Relaxed structures from a DFT study of these cases:
- (ethylcyclopentadienyl)(pyrrolyl)ruthenium adsorbed on amorphous HfO2 with 6.7 OH per nm²
- the reaction O-H* + Ru(EtCp)(NC4H4) → O-Ru(EtCp)* + pyrrole (Ru(EtCp)(NC4H4) = (ethylcyclopentadienyl)(pyrrolyl)ruthenium) on amorphous HfO2 with 6.7 OH per nm²
- the reaction O-H* + Ru(EtCp)(NC4H4) → O-Ru(NC4H4)* + EtCpH (Ru(EtCp)(NC4H4) = (ethylcyclopentadienyl)(pyrrolyl)ruthenium) on amorphous HfO2 with 6.7 OH per nm²

They can include metastable forms and reference structures, such as a clean host or a free molecule. Learned potentials proposed many of the starting structures, and made any amorphous part.

A slab (C11H27Hf28NO63Ru), relaxed in r2SCAN+rVV10 with the first 49 atoms held:
131
Lattice="11.0452 0 0 -0.3012 10.8186 0 0 0 35" pbc="T T F"
H 3.936 6.808 6
O 4.146 7.474 6.655
H 0.503 1.544 7.021
H 2.618 3.776 7.006
O 1.034 0.885 7.479
O 1.971 3.436 7.627
H 6.892 8.544 7.691
O 1.544 9.102 7.87
O 9.528 8.735 8.066
Hf 3.057 7.979 8.209
H 4.377 10.627 8.22
O 2.018 6.307 8.3
O 4.565 9.685 8.312
O 6.901 8.256 8.61
Hf -0.088 9.996 8.558
O 10.165 4.413 8.75
Hf 2.333 1.742 8.914
O 4.261 1.958 8.916
Hf 1.026 4.792 8.981
H 6.879 6.044 8.958
O 9.872 0.572 9.287
O 6.962 5.309 9.578
O 7.57 2.533 9.751
Hf 8.725 8.243 9.782
O 1.72 0.124 9.932
Hf 5.617 9.168 10.042
O 1.548 3.061 10.13
Hf 8.717 4.309 10.109
O 3.958 7.954 10.117
Hf 5.618 2.347 10.356
O 9.403 6.454 10.39
O 10.53 9.066 10.431
O 5.564 0.263 10.567
Hf 8.797 1.012 10.78
O 7.66 9.826 10.836
O 0.983 5.385 10.872
O 5.046 4.194 10.951
O 6.887 7.56 10.973
O 9.74 2.813 11.216
Hf 6.206 5.764 11.69
O 1.466 8.172 11.661
Hf 0.732 10.249 11.7
Hf -0.152 6.857 11.828
Hf 0.517 3.438 11.92
O 7.726 4.499 11.956
O 4.279 2.08 12.061
O 6.846 1.814 12.203
Hf 3.387 7.977 12.179
O 5.192 9.052 12.168
O 9.963 0.161 12.25
O 0.983 1.48 12.344
O 4.171 6.111 12.33
O 2.788 10.158 12.542
Hf 5.198 0.308 12.643
O 10.297 5.037 12.589
Hf 4.021 3.999 12.759
O 9.397 8.087 12.796
Hf 7.371 8.72 12.767
O 2.082 3.872 13.17
O 6.727 6.894 13.474
Hf 7.472 3.113 13.62
O 5.764 4.237 13.608
O 6.687 10.464 13.552
O 0.445 9.894 13.721
O 0.389 6.864 13.918
Hf 10.777 1.053 13.979
O -0.088 3.153 14.234
O 3.014 8.104 14.249
O 8.851 1.714 14.258
O 4.372 0.209 14.49
Hf 10.222 5.156 14.571
Hf 10.146 8.58 14.741
Hf 2.245 10.076 14.728
O 8.28 4.692 14.799
H 5.793 4.852 14.918
O 7.947 8.754 14.868
O 3.192 5.202 15.025
O 1.546 1.222 15.084
O 6.529 1.869 15.091
Hf 1.849 3.318 15.165
Hf 7.939 0.153 15.261
O 3.871 2.859 15.32
Hf 7.415 6.685 15.374
Hf 1.923 6.8 15.382
O 9.655 10.5 15.378
O 9.456 6.823 15.631
O 0.729 5.041 15.833
O 5.88 5.292 15.841
O 0.975 8.608 15.864
Hf 4.907 1.304 16.075
H 9.804 2.855 16.324
O 6.071 10.55 16.615
O 3.109 10.631 16.682
Hf 4.185 4.662 16.794
H 5.942 9.6 16.8
O 6.616 7.614 16.964
N 8.432 1.491 17.228
C 9.256 2.607 17.217
O 2.952 6.453 17.178
H 0.379 10.49 17.198
O 2.34 3.594 17.263
H 6.032 7.087 17.534
H 2.554 10.589 17.466
O 5.053 2.796 17.61
H 1.67 4.186 17.625
H 9.19 8.915 17.722
H 3.177 6.918 17.987
H 5.772 2.866 18.243
C 0.206 10.751 18.23
C 9.16 3.313 18.443
C 7.828 1.461 18.481
H 1.746 1.775 18.535
O 4.925 5.539 18.478
H 7.115 0.688 18.716
H 9.674 4.228 18.691
H 10.306 7.978 18.677
C 9.592 8.808 18.735
Ru 9.95 1.272 18.771
C 1.061 1.04 18.938
H 5.609 5.144 19.021
C 10.343 10.051 19.095
C 8.243 2.583 19.254
H 7.918 7.587 19.325
C 8.46 8.458 19.689
H 7.745 9.281 19.76
C 0.477 1.052 20.243
H 7.928 2.818 20.259
C 10.334 10.752 20.342
H 8.834 8.245 20.693
H 0.676 1.774 21.02
H 9.736 10.498 21.204

A slab (C11H27Hf28NO63Ru), relaxed in r2SCAN+rVV10 with the first 49 atoms held:
131
Lattice="11.0452 0 0 -0.3012 10.8186 0 0 0 35" pbc="T T F"
H 3.936 6.808 6
O 4.146 7.474 6.655
H 0.503 1.544 7.021
H 2.618 3.776 7.006
O 1.034 0.885 7.479
O 1.971 3.436 7.627
H 6.892 8.544 7.691
O 1.544 9.102 7.87
O 9.528 8.735 8.066
Hf 3.057 7.979 8.209
H 4.377 10.627 8.22
O 2.018 6.307 8.3
O 4.565 9.685 8.312
O 6.901 8.256 8.61
Hf -0.088 9.996 8.558
O 10.165 4.413 8.75
Hf 2.333 1.742 8.914
O 4.261 1.958 8.916
Hf 1.026 4.792 8.981
H 6.879 6.044 8.958
O 9.872 0.572 9.287
O 6.962 5.309 9.578
O 7.57 2.533 9.751
Hf 8.725 8.243 9.782
O 1.72 0.124 9.932
Hf 5.617 9.168 10.042
O 1.548 3.061 10.13
Hf 8.717 4.309 10.109
O 3.958 7.954 10.117
Hf 5.618 2.347 10.356
O 9.403 6.454 10.39
O 10.53 9.066 10.431
O 5.564 0.263 10.567
Hf 8.797 1.012 10.78
O 7.66 9.826 10.836
O 0.983 5.385 10.872
O 5.046 4.194 10.951
O 6.887 7.56 10.973
O 9.74 2.813 11.216
Hf 6.206 5.764 11.69
O 1.466 8.172 11.661
Hf 0.732 10.249 11.7
Hf -0.152 6.857 11.828
Hf 0.517 3.438 11.92
O 7.726 4.499 11.956
O 4.279 2.08 12.061
O 6.846 1.814 12.203
Hf 3.387 7.977 12.179
O 5.192 9.052 12.168
O 9.966 0.162 12.25
O 0.984 1.48 12.345
O 4.173 6.111 12.332
O 2.791 10.158 12.542
Hf 5.191 0.305 12.643
O 10.297 5.037 12.588
Hf 4.021 4 12.757
O 9.396 8.087 12.794
Hf 7.37 8.723 12.765
O 2.083 3.871 13.169
O 6.725 6.893 13.472
Hf 7.474 3.108 13.621
O 5.762 4.228 13.611
O 6.683 10.465 13.551
O 0.448 9.892 13.722
O 0.388 6.867 13.919
Hf 10.78 1.053 13.983
O -0.088 3.155 14.236
O 3.011 8.107 14.249
O 8.854 1.709 14.258
O 4.366 0.22 14.492
Hf 10.219 5.158 14.57
Hf 10.143 8.579 14.741
Hf 2.242 10.08 14.735
O 8.279 4.688 14.794
H 5.801 4.831 14.926
O 7.945 8.755 14.863
O 3.194 5.199 15.023
O 1.549 1.227 15.088
O 6.542 1.868 15.109
Hf 1.851 3.324 15.164
Hf 7.944 0.143 15.26
O 3.871 2.855 15.343
Hf 7.402 6.685 15.368
Hf 1.926 6.8 15.38
O 9.659 10.495 15.374
O 9.444 6.822 15.625
O 0.728 5.048 15.83
O 5.887 5.274 15.847
O 0.971 8.604 15.874
Hf 4.918 1.295 16.084
H 9.731 2.879 16.315
O 6.072 10.534 16.608
O 3.111 10.616 16.683
Hf 4.186 4.655 16.796
H 5.941 9.579 16.776
O 6.542 7.636 16.915
C 9.215 2.599 17.219
O 2.957 6.454 17.175
N 8.482 1.423 17.251
O 2.333 3.618 17.262
H 5.974 7.107 17.497
H 2.567 10.553 17.473
O 5.052 2.786 17.621
H 1.661 4.213 17.615
H 0.262 10.073 17.558
H 1.756 1.643 18.001
H 3.186 6.922 17.981
H 10.189 8.056 17.98
H 8.692 9.005 17.965
H 5.753 2.846 18.275
C 9.074 3.31 18.435
C 7.893 1.358 18.509
O 4.918 5.532 18.483
C 0.208 10.651 18.472
C 9.319 8.346 18.572
C 1.142 1.091 18.696
H 9.518 4.265 18.668
H 7.236 0.54 18.756
Ru 10.03 1.354 18.799
H 8.733 7.448 18.768
H 5.621 5.15 19.011
C 8.227 2.518 19.265
C 10.495 10.304 19.638
C 9.738 9.034 19.863
C 0.768 1.543 19.999
H 7.904 2.741 20.271
H 10.375 8.357 20.447
H 1.078 2.469 20.46
H 8.865 9.244 20.487
C 10.958 0.553 20.577
H 10.501 0.601 21.554

A slab (C11H27Hf28NO63Ru), relaxed in r2SCAN+rVV10 with the first 49 atoms held:
131
Lattice="11.0452 0 0 -0.3012 10.8186 0 0 0 35" pbc="T T F"
H 3.936 6.808 6
O 4.146 7.474 6.655
H 0.503 1.544 7.021
H 2.618 3.776 7.006
O 1.034 0.885 7.479
O 1.971 3.436 7.627
H 6.892 8.544 7.691
O 1.544 9.102 7.87
O 9.528 8.735 8.066
Hf 3.057 7.979 8.209
H 4.377 10.627 8.22
O 2.018 6.307 8.3
O 4.565 9.685 8.312
O 6.901 8.256 8.61
Hf -0.088 9.996 8.558
O 10.165 4.413 8.75
Hf 2.333 1.742 8.914
O 4.261 1.958 8.916
Hf 1.026 4.792 8.981
H 6.879 6.044 8.958
O 9.872 0.572 9.287
O 6.962 5.309 9.578
O 7.57 2.533 9.751
Hf 8.725 8.243 9.782
O 1.72 0.124 9.932
Hf 5.617 9.168 10.042
O 1.548 3.061 10.13
Hf 8.717 4.309 10.109
O 3.958 7.954 10.117
Hf 5.618 2.347 10.356
O 9.403 6.454 10.39
O 10.53 9.066 10.431
O 5.564 0.263 10.567
Hf 8.797 1.012 10.78
O 7.66 9.826 10.836
O 0.983 5.385 10.872
O 5.046 4.194 10.951
O 6.887 7.56 10.973
O 9.74 2.813 11.216
Hf 6.206 5.764 11.69
O 1.466 8.172 11.661
Hf 0.732 10.249 11.7
Hf -0.152 6.857 11.828
Hf 0.517 3.438 11.92
O 7.726 4.499 11.956
O 4.279 2.08 12.061
O 6.846 1.814 12.203
Hf 3.387 7.977 12.179
O 5.192 9.052 12.168
O 9.962 0.164 12.258
O 0.985 1.48 12.342
O 4.174 6.113 12.332
O 2.797 10.176 12.546
Hf 5.147 0.298 12.637
O 10.294 5.039 12.588
Hf 7.381 8.696 12.75
Hf 4.026 3.999 12.776
O 9.408 8.091 12.795
O 2.084 3.888 13.159
O 6.736 6.886 13.471
O 6.69 10.461 13.492
Hf 7.482 3.13 13.595
O 5.779 4.249 13.605
O 0.454 9.906 13.729
O 0.398 6.867 13.918
Hf 10.786 1.066 13.984
O -0.071 3.159 14.223
O 3.019 8.112 14.246
O 8.861 1.732 14.255
O 4.429 0.154 14.529
Hf 10.233 5.155 14.571
O 8.291 4.702 14.792
Hf 10.163 8.594 14.752
O 7.94 8.761 14.844
Hf 2.253 10.085 14.762
H 5.8 4.876 14.916
O 3.205 5.2 15.026
Hf 7.909 0.141 15.142
O 1.554 1.225 15.084
O 6.575 1.882 15.109
O 3.89 2.847 15.246
Hf 1.863 3.329 15.158
Hf 7.429 6.698 15.386
Hf 1.94 6.798 15.383
O 9.626 10.52 15.383
O 9.471 6.836 15.623
O 0.747 5.048 15.829
O 5.888 5.311 15.838
O 0.994 8.621 15.863
Hf 4.925 1.347 16.094
H 8.013 3.398 16.75
O 3.109 10.695 16.71
O 6.226 10.694 16.69
Hf 4.208 4.663 16.814
O 6.68 7.623 16.995
H 6.115 9.769 16.98
H 0.303 0.987 17.184
O 2.371 3.557 17.243
O 2.962 6.453 17.181
H 2.517 10.734 17.467
O 5.08 2.82 17.585
H 6.111 7.102 17.584
H 1.691 4.107 17.651
H 10.156 4.855 17.659
C 8.295 3.606 17.77
H 8.862 10.431 17.944
H 3.175 6.926 17.989
C 10.952 0.929 18.188
H 5.871 2.872 18.181
C 9.386 4.379 18.25
O 4.947 5.538 18.481
C 9.794 0.204 18.589
N 7.491 3.188 18.82
H 5.626 5.085 18.988
Ru 9.5 2.323 19.066
H 7.094 9.545 19.299
C 0.457 1.55 19.352
H 1.339 2.172 19.372
H 6.871 0.374 19.657
C 9.251 4.421 19.666
C 9.617 0.356 20.003
C 8.081 3.673 19.976
C 6.953 10.272 20.102
H 9.894 4.928 20.366
C 10.686 1.185 20.469
H 6.198 9.87 20.78
C 8.257 10.537 20.845
H 7.622 3.506 20.939
H 8.652 9.591 21.237
H 10.836 1.495 21.493
H 8.377 0.354 21.717

A slab (C11H27Hf28NO63Ru), relaxed in r2SCAN+rVV10 with the first 49 atoms held:
131
Lattice="11.0452 0 0 -0.3012 10.8186 0 0 0 35" pbc="T T F"
H 3.936 6.808 6
O 4.146 7.474 6.655
H 0.503 1.544 7.021
H 2.618 3.776 7.006
O 1.034 0.885 7.479
O 1.971 3.436 7.627
H 6.892 8.544 7.691
O 1.544 9.102 7.87
O 9.528 8.735 8.066
Hf 3.057 7.979 8.209
H 4.377 10.627 8.22
O 2.018 6.307 8.3
O 4.565 9.685 8.312
O 6.901 8.256 8.61
Hf -0.088 9.996 8.558
O 10.165 4.413 8.75
Hf 2.333 1.742 8.914
O 4.261 1.958 8.916
Hf 1.026 4.792 8.981
H 6.879 6.044 8.958
O 9.872 0.572 9.287
O 6.962 5.309 9.578
O 7.57 2.533 9.751
Hf 8.725 8.243 9.782
O 1.72 0.124 9.932
Hf 5.617 9.168 10.042
O 1.548 3.061 10.13
Hf 8.717 4.309 10.109
O 3.958 7.954 10.117
Hf 5.618 2.347 10.356
O 9.403 6.454 10.39
O 10.53 9.066 10.431
O 5.564 0.263 10.567
Hf 8.797 1.012 10.78
O 7.66 9.826 10.836
O 0.983 5.385 10.872
O 5.046 4.194 10.951
O 6.887 7.56 10.973
O 9.74 2.813 11.216
Hf 6.206 5.764 11.69
O 1.466 8.172 11.661
Hf 0.732 10.249 11.7
Hf -0.152 6.857 11.828
Hf 0.517 3.438 11.92
O 7.726 4.499 11.956
O 4.279 2.08 12.061
O 6.846 1.814 12.203
Hf 3.387 7.977 12.179
O 5.192 9.052 12.168
O 9.971 0.168 12.252
O 0.993 1.488 12.348
O 4.179 6.121 12.345
Hf 5.151 0.298 12.631
O 10.29 5.041 12.597
O 2.79 10.192 12.55
Hf 7.379 8.695 12.748
Hf 4.04 3.97 12.824
O 9.404 8.098 12.796
O 2.074 3.957 13.15
O 6.747 6.889 13.477
O 6.698 10.464 13.487
Hf 7.492 3.143 13.588
O 5.811 4.295 13.613
O 0.451 9.908 13.728
O 0.387 6.881 13.913
Hf 10.783 1.063 13.982
O -0.071 3.155 14.222
O 3.014 8.13 14.237
O 8.859 1.73 14.257
O 4.464 0.088 14.536
Hf 10.241 5.155 14.58
Hf 10.154 8.603 14.746
O 8.299 4.7 14.831
Hf 2.249 10.096 14.761
O 7.933 8.762 14.852
O 3.889 2.821 14.96
H 5.816 4.881 14.956
O 3.234 5.245 15.045
Hf 7.896 0.147 15.144
O 1.546 1.225 15.081
O 6.563 1.896 15.071
Hf 1.868 3.325 15.128
Hf 1.932 6.818 15.348
Hf 7.442 6.707 15.39
O 9.618 10.519 15.379
O 9.483 6.843 15.636
O 0.775 5.046 15.801
O 5.899 5.328 15.878
O 0.986 8.632 15.863
Hf 4.875 1.419 15.997
O 3.081 10.793 16.705
O 6.194 10.778 16.695
H 9.616 2.045 16.817
Hf 4.172 4.793 16.839
O 6.731 7.607 17.032
H 6.054 9.871 17.015
O 2.519 3.484 17.147
H 8.209 4.176 17.141
O 2.964 6.576 17.147
H 2.734 0.153 17.393
O 5.157 2.939 17.483
H 6.12 7.133 17.613
H 0.115 0.291 17.656
H 8.764 0.798 17.736
C 9.482 1.628 17.821
H 6.061 3.068 17.797
H 1.851 3.881 17.783
H 0.039 6.269 17.755
H 3.045 6.992 18.008
C 8.247 3.886 18.184
C 10.807 1.073 18.331
H 0.512 1.866 18.379
O 4.756 5.593 18.6
C 8.849 2.678 18.674
C 0.164 5.854 18.742
N 0.864 4.672 18.934
H 5.242 5.016 19.195
H 10.698 0.646 19.33
C 7.717 4.611 19.299
H 7.242 5.579 19.251
Ru 9.839 4.412 19.567
C 10.749 6.366 19.985
C 8.667 2.653 20.093
H 10.183 7.272 20.129
C 0.835 4.417 20.294
C 7.973 3.842 20.481
H 1.344 3.558 20.701
H 9 1.871 20.759
C 0.13 5.442 20.981
H 7.693 4.115 21.487
H -0.038 5.505 22.044

A slab (C11H27Hf28NO63Ru), relaxed in r2SCAN+rVV10 with the first 49 atoms held:
131
Lattice="11.0452 0 0 -0.3012 10.8186 0 0 0 35" pbc="T T F"
H 3.936 6.808 6
O 4.146 7.474 6.655
H 0.503 1.544 7.021
H 2.618 3.776 7.006
O 1.034 0.885 7.479
O 1.971 3.436 7.627
H 6.892 8.544 7.691
O 1.544 9.102 7.87
O 9.528 8.735 8.066
Hf 3.057 7.979 8.209
H 4.377 10.627 8.22
O 2.018 6.307 8.3
O 4.565 9.685 8.312
O 6.901 8.256 8.61
Hf -0.088 9.996 8.558
O 10.165 4.413 8.75
Hf 2.333 1.742 8.914
O 4.261 1.958 8.916
Hf 1.026 4.792 8.981
H 6.879 6.044 8.958
O 9.872 0.572 9.287
O 6.962 5.309 9.578
O 7.57 2.533 9.751
Hf 8.725 8.243 9.782
O 1.72 0.124 9.932
Hf 5.617 9.168 10.042
O 1.548 3.061 10.13
Hf 8.717 4.309 10.109
O 3.958 7.954 10.117
Hf 5.618 2.347 10.356
O 9.403 6.454 10.39
O 10.53 9.066 10.431
O 5.564 0.263 10.567
Hf 8.797 1.012 10.78
O 7.66 9.826 10.836
O 0.983 5.385 10.872
O 5.046 4.194 10.951
O 6.887 7.56 10.973
O 9.74 2.813 11.216
Hf 6.206 5.764 11.69
O 1.466 8.172 11.661
Hf 0.732 10.249 11.7
Hf -0.152 6.857 11.828
Hf 0.517 3.438 11.92
O 7.726 4.499 11.956
O 4.279 2.08 12.061
O 6.846 1.814 12.203
Hf 3.387 7.977 12.179
O 5.192 9.052 12.168
O 9.99 0.154 12.23
O 0.995 1.486 12.346
O 4.172 6.111 12.328
O 2.795 10.163 12.548
Hf 5.185 0.302 12.642
O 10.301 5.036 12.598
Hf 4.021 4.001 12.762
O 9.399 8.086 12.799
Hf 7.371 8.719 12.77
O 2.082 3.877 13.175
O 6.724 6.893 13.474
O 6.684 10.465 13.549
Hf 7.483 3.123 13.593
O 5.767 4.24 13.605
O 0.452 9.893 13.724
O 0.391 6.864 13.924
Hf 10.788 1.057 13.97
O 8.854 1.703 14.164
O -0.082 3.149 14.246
O 3.019 8.105 14.248
O 4.394 0.188 14.508
Hf 10.23 5.144 14.584
Hf 10.152 8.576 14.747
Hf 2.244 10.078 14.743
O 8.282 4.697 14.788
H 5.811 4.827 14.932
O 7.948 8.754 14.867
O 3.21 5.203 15.032
O 1.555 1.22 15.086
O 6.559 1.892 15.109
Hf 7.954 0.183 15.234
Hf 1.854 3.316 15.171
O 3.883 2.857 15.321
Hf 7.42 6.685 15.37
Hf 1.932 6.801 15.383
O 9.658 10.503 15.367
O 9.458 6.821 15.639
O 0.749 5.048 15.833
O 5.907 5.252 15.86
O 0.988 8.611 15.87
Hf 4.922 1.308 16.078
O 6.128 10.608 16.644
O 3.107 10.654 16.703
H 7.412 3.308 16.845
Hf 4.188 4.654 16.804
H 5.994 9.659 16.826
N 8.795 1.67 16.99
O 6.606 7.592 16.965
O 2.967 6.45 17.182
C 8.307 2.931 17.31
O 2.343 3.592 17.268
H 2.5 10.69 17.446
H 10.617 0.66 17.499
H 6.025 7.055 17.528
C 10.012 1.539 17.647
O 5.054 2.781 17.626
H 1.677 4.208 17.597
H 3.183 6.918 17.991
H 9.084 9.599 17.966
C 9.215 3.606 18.166
H 5.767 2.787 18.275
C 10.302 2.716 18.385
H 9.104 4.61 18.546
O 4.942 5.53 18.485
H 9.043 7.96 18.602
C 8.998 9.012 18.883
H 6.861 9.105 18.9
H 0.142 2.886 18.976
H 5.634 5.118 19.006
Ru 8.459 1.767 19.141
H 5.83 0.486 19.343
H 9.863 9.242 19.509
C 7.681 9.318 19.588
C 6.698 0.742 19.933
C 7.54 10.714 20.107
H 7.555 8.635 20.437
C 6.9 1.951 20.661
H 6.204 2.773 20.745
C 8.754 0.605 20.949
H 9.722 0.248 21.268
C 8.184 1.872 21.284
H 8.636 2.628 21.907

A slab (C11H27Hf28NO63Ru), relaxed in r2SCAN+rVV10 with the first 49 atoms held:
131
Lattice="11.0452 0 0 -0.3012 10.8186 0 0 0 35" pbc="T T F"
H 3.936 6.808 6
O 4.146 7.474 6.655
H 0.503 1.544 7.021
H 2.618 3.776 7.006
O 1.034 0.885 7.479
O 1.971 3.436 7.627
H 6.892 8.544 7.691
O 1.544 9.102 7.87
O 9.528 8.735 8.066
Hf 3.057 7.979 8.209
H 4.377 10.627 8.22
O 2.018 6.307 8.3
O 4.565 9.685 8.312
O 6.901 8.256 8.61
Hf -0.088 9.996 8.558
O 10.165 4.413 8.75
Hf 2.333 1.742 8.914
O 4.261 1.958 8.916
Hf 1.026 4.792 8.981
H 6.879 6.044 8.958
O 9.872 0.572 9.287
O 6.962 5.309 9.578
O 7.57 2.533 9.751
Hf 8.725 8.243 9.782
O 1.72 0.124 9.932
Hf 5.617 9.168 10.042
O 1.548 3.061 10.13
Hf 8.717 4.309 10.109
O 3.958 7.954 10.117
Hf 5.618 2.347 10.356
O 9.403 6.454 10.39
O 10.53 9.066 10.431
O 5.564 0.263 10.567
Hf 8.797 1.012 10.78
O 7.66 9.826 10.836
O 0.983 5.385 10.872
O 5.046 4.194 10.951
O 6.887 7.56 10.973
O 9.74 2.813 11.216
Hf 6.206 5.764 11.69
O 1.466 8.172 11.661
Hf 0.732 10.249 11.7
Hf -0.152 6.857 11.828
Hf 0.517 3.438 11.92
O 7.726 4.499 11.956
O 4.279 2.08 12.061
O 6.846 1.814 12.203
Hf 3.387 7.977 12.179
O 5.192 9.052 12.168
O 9.97 0.163 12.248
O 0.989 1.483 12.347
O 4.172 6.111 12.335
O 2.79 10.16 12.542
Hf 5.193 0.304 12.644
O 10.295 5.037 12.587
Hf 4.024 3.994 12.76
O 9.396 8.09 12.795
Hf 7.37 8.722 12.766
O 2.082 3.892 13.17
O 6.726 6.894 13.472
O 6.686 10.465 13.55
Hf 7.473 3.11 13.62
O 5.765 4.238 13.611
O 0.448 9.893 13.723
O 0.385 6.867 13.915
Hf 10.781 1.054 13.981
O -0.086 3.155 14.231
O 3.009 8.109 14.248
O 8.854 1.711 14.254
O 4.372 0.208 14.494
Hf 10.217 5.156 14.568
Hf 10.142 8.582 14.742
Hf 2.243 10.084 14.736
O 8.277 4.69 14.796
H 5.789 4.844 14.924
O 7.942 8.753 14.868
O 3.191 5.209 15.048
O 1.55 1.228 15.089
O 6.54 1.871 15.101
Hf 1.855 3.326 15.16
Hf 7.943 0.147 15.26
O 3.87 2.856 15.3
Hf 7.409 6.682 15.368
Hf 1.916 6.802 15.368
O 9.658 10.497 15.372
O 9.45 6.821 15.622
O 0.724 5.048 15.829
O 5.877 5.286 15.847
O 0.97 8.605 15.876
Hf 4.915 1.309 16.078
H 9.744 2.874 16.303
O 6.066 10.543 16.605
O 3.109 10.626 16.688
Hf 4.189 4.671 16.81
H 5.927 9.592 16.777
O 6.574 7.618 16.939
N 8.481 1.432 17.241
C 9.221 2.604 17.204
O 2.938 6.482 17.191
O 2.335 3.629 17.259
H 6.072 7.041 17.534
H 2.538 10.615 17.461
O 5.019 2.788 17.596
H 1.648 4.224 17.584
H 0.258 10.082 17.576
H 3.098 7.097 17.909
H 1.749 1.658 18.014
H 10.188 8.063 18.008
H 8.693 9.012 17.973
H 5.588 2.963 18.351
C 9.073 3.327 18.413
C 7.883 1.385 18.496
O 5.025 5.352 18.523
C 0.2 10.665 18.486
H 9.513 4.285 18.64
C 9.313 8.358 18.59
H 7.218 0.574 18.745
C 1.134 1.106 18.708
Ru 10.021 1.37 18.797
H 8.726 7.461 18.79
C 8.218 2.547 19.243
H 4.669 5.895 19.224
C 10.481 10.324 19.651
C 9.721 9.057 19.878
C 0.752 1.565 20.006
H 7.879 2.789 20.237
H 1.061 2.492 20.463
H 10.349 8.383 20.475
H 8.842 9.273 20.493
C 10.939 0.579 20.585
H 10.478 0.631 21.56

A slab (C7H22Hf28O63Ru), relaxed in r2SCAN+rVV10 with the first 49 atoms held:
121
Lattice="11.0452 0 0 -0.3012 10.8186 0 0 0 35" pbc="T T F"
H 3.936 6.808 6
O 4.146 7.474 6.655
H 0.503 1.544 7.021
H 2.618 3.776 7.006
O 1.034 0.885 7.479
O 1.971 3.436 7.627
H 6.892 8.544 7.691
O 1.544 9.102 7.87
O 9.528 8.735 8.066
Hf 3.057 7.979 8.209
H 4.377 10.627 8.22
O 2.018 6.307 8.3
O 4.565 9.685 8.312
O 6.901 8.256 8.61
Hf -0.088 9.996 8.558
O 10.165 4.413 8.75
Hf 2.333 1.742 8.914
O 4.261 1.958 8.916
Hf 1.026 4.792 8.981
H 6.879 6.044 8.958
O 9.872 0.572 9.287
O 6.962 5.309 9.578
O 7.57 2.533 9.751
Hf 8.725 8.243 9.782
O 1.72 0.124 9.932
Hf 5.617 9.168 10.042
O 1.548 3.061 10.13
Hf 8.717 4.309 10.109
O 3.958 7.954 10.117
Hf 5.618 2.347 10.356
O 9.403 6.454 10.39
O 10.53 9.066 10.431
O 5.564 0.263 10.567
Hf 8.797 1.012 10.78
O 7.66 9.826 10.836
O 0.983 5.385 10.872
O 5.046 4.194 10.951
O 6.887 7.56 10.973
O 9.74 2.813 11.216
Hf 6.206 5.764 11.69
O 1.466 8.172 11.661
Hf 0.732 10.249 11.7
Hf -0.152 6.857 11.828
Hf 0.517 3.438 11.92
O 7.726 4.499 11.956
O 4.279 2.08 12.061
O 6.846 1.814 12.203
Hf 3.387 7.977 12.179
O 5.192 9.052 12.168
O 9.965 0.163 12.261
O 0.987 1.482 12.345
O 4.183 6.122 12.342
O 2.795 10.183 12.546
O 10.29 5.042 12.591
Hf 5.143 0.302 12.65
Hf 7.394 8.706 12.741
Hf 4.029 3.98 12.804
O 9.412 8.104 12.805
O 2.073 3.92 13.135
O 6.78 6.877 13.469
O 6.705 10.461 13.482
Hf 7.489 3.13 13.597
O 5.804 4.29 13.585
O 0.465 9.914 13.735
O 0.408 6.868 13.914
Hf 10.793 1.064 13.988
O -0.069 3.165 14.221
O 8.874 1.739 14.253
O 3.033 8.124 14.251
O 4.443 0.151 14.533
Hf 10.239 5.163 14.572
O 8.286 4.737 14.8
H 5.787 4.932 14.83
Hf 10.184 8.613 14.754
Hf 2.283 10.117 14.764
O 7.92 8.756 14.875
O 3.199 5.199 14.993
Hf 7.899 0.16 15.136
O 1.565 1.232 15.078
O 6.58 1.893 15.069
O 3.892 2.865 15.078
Hf 1.864 3.327 15.123
Hf 7.438 6.694 15.353
Hf 1.958 6.801 15.368
O 9.62 10.525 15.388
O 9.472 6.854 15.61
O 0.744 5.068 15.838
O 5.855 5.383 15.764
O 0.99 8.609 15.872
Hf 4.943 1.431 16.132
Hf 4.243 4.567 16.739
O 3.129 10.738 16.715
O 6.25 10.764 16.72
H 5.37 7.437 16.792
O 6.306 7.642 16.935
H 6.094 9.854 17.019
O 3.099 6.496 17.136
O 2.352 3.6 17.202
H 9.104 8.831 17.431
H 2.822 0.015 17.454
O 5 2.869 17.474
H 1.668 4.22 17.487
H 9.685 6.074 17.74
H 3.109 6.919 17.998
O 5.163 5.439 18.477
C 9.165 8.889 18.522
H -0.208 10.259 18.462
C 9.073 6.272 18.608
Ru 6.97 6.501 18.594
H 0.262 8.568 18.586
H 8.443 9.655 18.823
C 10.579 9.305 18.926
H 5.336 4.661 19.021
C 8.747 7.577 19.099
H 8.517 4.212 19.328
C 8.458 5.283 19.46
H 10.662 9.408 20.01
C 7.901 7.379 20.242
C 7.751 5.967 20.487
H 7.442 8.173 20.815
H 7.172 5.515 21.279
